Relaxed structures: Mg2Al2Se3Te2

Sheets with different numbers of (0001) layers were taken from layered Mg2Al2Se3Te2, stacked as in the bulk. Indices refer to the conventional cell of the ordered crystal (P-3m1). Each sheet stands free in vacuum, and its atoms and in-plane lattice relaxed.

Mg2Al2Se3Te2 (P-3m1), relaxed in rVV10 (our DFT code):
{"group": "P-3m1", "cell": {"a": 4.098, "c": 16.623}, "sites": [["Al", "2d", "1/3", "2/3", 0.6831], ["Mg", "2d", "1/3", "2/3", 0.0956], ["Se", "1a", 0, 0, 0], ["Se", "2d", "1/3", "2/3", 0.8234], ["Te", "2d", "1/3", "2/3", 0.3938]]}

Mg2Al2Se3Te2 (P-3m1), relaxed in PBEsol+D3(BJ) (VASP):
{"group": "P-3m1", "cell": {"a": 3.977, "c": 16.091}, "sites": [["Al", "2d", "1/3", "2/3", 0.6797], ["Mg", "2d", "1/3", "2/3", 0.0954], ["Se", "1a", 0, 0, 0], ["Se", "2d", "1/3", "2/3", 0.8222], ["Te", "2d", "1/3", "2/3", 0.4003]]}

Mg2Al2Se3Te2 (P-3m1), relaxed in r2SCAN+D4 (VASP):
{"group": "P-3m1", "cell": {"a": 4.035, "c": 16.621}, "sites": [["Al", "2d", "1/3", "2/3", 0.6873], ["Mg", "2d", "1/3", "2/3", 0.0938], ["Se", "1a", 0, 0, 0], ["Se", "2d", "1/3", "2/3", 0.8253], ["Te", "2d", "1/3", "2/3", 0.3885]]}

A sheet of Mg2Al2Se3Te2 (P-3m1), 1 layer, relaxed in HSE06+D3 (VASP):
9
Lattice="4.0274 0 0 -2.0137 3.4878 0 0 0 26.0932" pbc="T T F"
Te 0 2.325 6.603
Al 2.014 1.163 7.861
Se 2.014 1.163 10.155
Mg 0 2.325 11.492
Se 0 0 13.047
Mg 2.014 1.163 14.601
Se 0 2.325 15.939
Al 0 2.325 18.232
Te 2.014 1.163 19.49

A sheet of Mg2Al2Se3Te2 (P-3m1), 1 layer, relaxed in rVV10 (our DFT code):
9
Lattice="4.0961 0 0 -2.0481 3.5473 0 0 0 26.0932" pbc="T T F"
Te 0 2.365 6.499
Al 2.048 1.182 7.776
Se 2.048 1.182 10.109
Mg 0 2.365 11.456
Se 0 0 13.047
Mg 2.048 1.182 14.637
Se 0 2.365 15.985
Al 0 2.365 18.317
Te 2.048 1.182 19.594

A sheet of Mg2Al2Se3Te2 (P-3m1), 1 layer, relaxed in r2SCAN+D3(BJ) (our DFT code):
9
Lattice="4.0325 0 0 -2.0163 3.4923 0 0 0 26.0932" pbc="T T F"
Te 0 2.328 6.589
Al 2.016 1.164 7.847
Se 2.016 1.164 10.141
Mg 0 2.328 11.489
Se 0 0 13.047
Mg 2.016 1.164 14.605
Se 0 2.328 15.952
Al 0 2.328 18.246
Te 2.016 1.164 19.504

A sheet of Mg2Al2Se3Te2 (P-3m1), 1 layer, relaxed in PBEsol+D3(BJ) (VASP):
9
Lattice="3.9829 0 0 -1.9914 3.4493 0 0 0 26.0932" pbc="T T F"
Te 0 2.3 6.603
Al 1.991 1.15 7.89
Se 1.991 1.15 10.185
Mg 0 2.3 11.511
Se 0 0 13.047
Mg 1.991 1.15 14.583
Se 0 2.3 15.909
Al 0 2.3 18.203
Te 1.991 1.15 19.49

A sheet of Mg2Al2Se3Te2 (P-3m1), 1 layer, relaxed in r2SCAN+D4 (VASP):
9
Lattice="4.0364 0 0 -2.0182 3.4956 0 0 0 26.0932" pbc="T T F"
Te 0 2.33 6.593
Al 2.018 1.165 7.852
Se 2.018 1.165 10.145
Mg 0 2.33 11.489
Se 0 0 13.047
Mg 2.018 1.165 14.604
Se 0 2.33 15.948
Al 0 2.33 18.242
Te 2.018 1.165 19.5

A sheet of Mg2Al2Se3Te2 (P-3m1), 2 layers, relaxed in HSE06+D3 (VASP) (doubtful: two programs disagree under rVV10):
18
Lattice="4.0264 0 0 -2.0132 3.487 0 0 0 42.7164" pbc="T T F"
Te 0 2.325 6.638
Al 2.013 1.162 7.896
Se 2.013 1.162 10.189
Mg 0 2.325 11.524
Se 0 0 13.078
Mg 2.013 1.162 14.63
Se 0 2.325 15.964
Al 0 2.325 18.256
Te 2.013 1.162 19.511
Te 0 2.325 23.205
Al 2.013 1.162 24.46
Se 2.013 1.162 26.752
Mg 0 2.325 28.086
Se 0 0 29.639
Mg 2.013 1.162 31.192
Se 0 2.325 32.528
Al 0 2.325 34.821
Te 2.013 1.162 36.079

A sheet of Mg2Al2Se3Te2 (P-3m1), 2 layers, relaxed in rVV10 (our DFT code) (doubtful: two programs disagree under rVV10):
18
Lattice="4.1005 0 0 -2.0502 3.5511 0 0 0 42.7164" pbc="T T F"
Te 0 2.367 6.572
Al 2.05 1.184 7.846
Se 2.05 1.184 10.178
Mg 0 2.367 11.521
Se 0 0 13.108
Mg 2.05 1.184 14.693
Se 0 2.367 16.032
Al 0 2.367 18.362
Te 2.05 1.184 19.634
Te 0 2.367 23.082
Al 2.05 1.184 24.354
Se 2.05 1.184 26.684
Mg 0 2.367 28.023
Se 0 0 29.609
Mg 2.05 1.184 31.195
Se 0 2.367 32.538
Al 0 2.367 34.87
Te 2.05 1.184 36.145

A sheet of Mg2Al2Se3Te2 (P-3m1), 2 layers, relaxed in r2SCAN+D3(BJ) (our DFT code) (doubtful: two programs disagree under rVV10):
18
Lattice="4.0314 0 0 -2.0157 3.4913 0 0 0 42.7164" pbc="T T F"
Te 0 2.328 6.643
Al 2.016 1.164 7.901
Se 2.016 1.164 10.195
Mg 0 2.328 11.543
Se 0 0 13.101
Mg 2.016 1.164 14.658
Se 0 2.328 16.005
Al 0 2.328 18.297
Te 2.016 1.164 19.554
Te 0 2.328 23.163
Al 2.016 1.164 24.419
Se 2.016 1.164 26.712
Mg 0 2.328 28.059
Se 0 0 29.616
Mg 2.016 1.164 31.173
Se 0 2.328 32.521
Al 0 2.328 34.815
Te 2.016 1.164 36.073

A sheet of Mg2Al2Se3Te2 (P-3m1), 2 layers, relaxed in PBEsol+D3(BJ) (VASP):
18
Lattice="3.9799 0 0 -1.99 3.4467 0 0 0 42.7164" pbc="T T F"
Te 0 2.298 6.865
Al 1.99 1.149 8.153
Se 1.99 1.149 10.447
Mg 0 2.298 11.774
Se 0 0 13.311
Mg 1.99 1.149 14.846
Se 0 2.298 16.172
Al 0 2.298 18.465
Te 1.99 1.149 19.751
Te 0 2.298 22.965
Al 1.99 1.149 24.252
Se 1.99 1.149 26.545
Mg 0 2.298 27.87
Se 0 0 29.406
Mg 1.99 1.149 30.942
Se 0 2.298 32.269
Al 0 2.298 34.564
Te 1.99 1.149 35.852

A sheet of Mg2Al2Se3Te2 (P-3m1), 2 layers, relaxed in r2SCAN+D4 (VASP):
18
Lattice="4.0367 0 0 -2.0184 3.4959 0 0 0 42.7164" pbc="T T F"
Te 0 2.331 6.642
Al 2.018 1.165 7.901
Se 2.018 1.165 10.195
Mg 0 2.331 11.54
Se 0 0 13.098
Mg 2.018 1.165 14.656
Se 0 2.331 16.001
Al 0 2.331 18.294
Te 2.018 1.165 19.55
Te 0 2.331 23.167
Al 2.018 1.165 24.422
Se 2.018 1.165 26.716
Mg 0 2.331 28.06
Se 0 0 29.619
Mg 2.018 1.165 31.177
Se 0 2.331 32.521
Al 0 2.331 34.815
Te 2.018 1.165 36.074
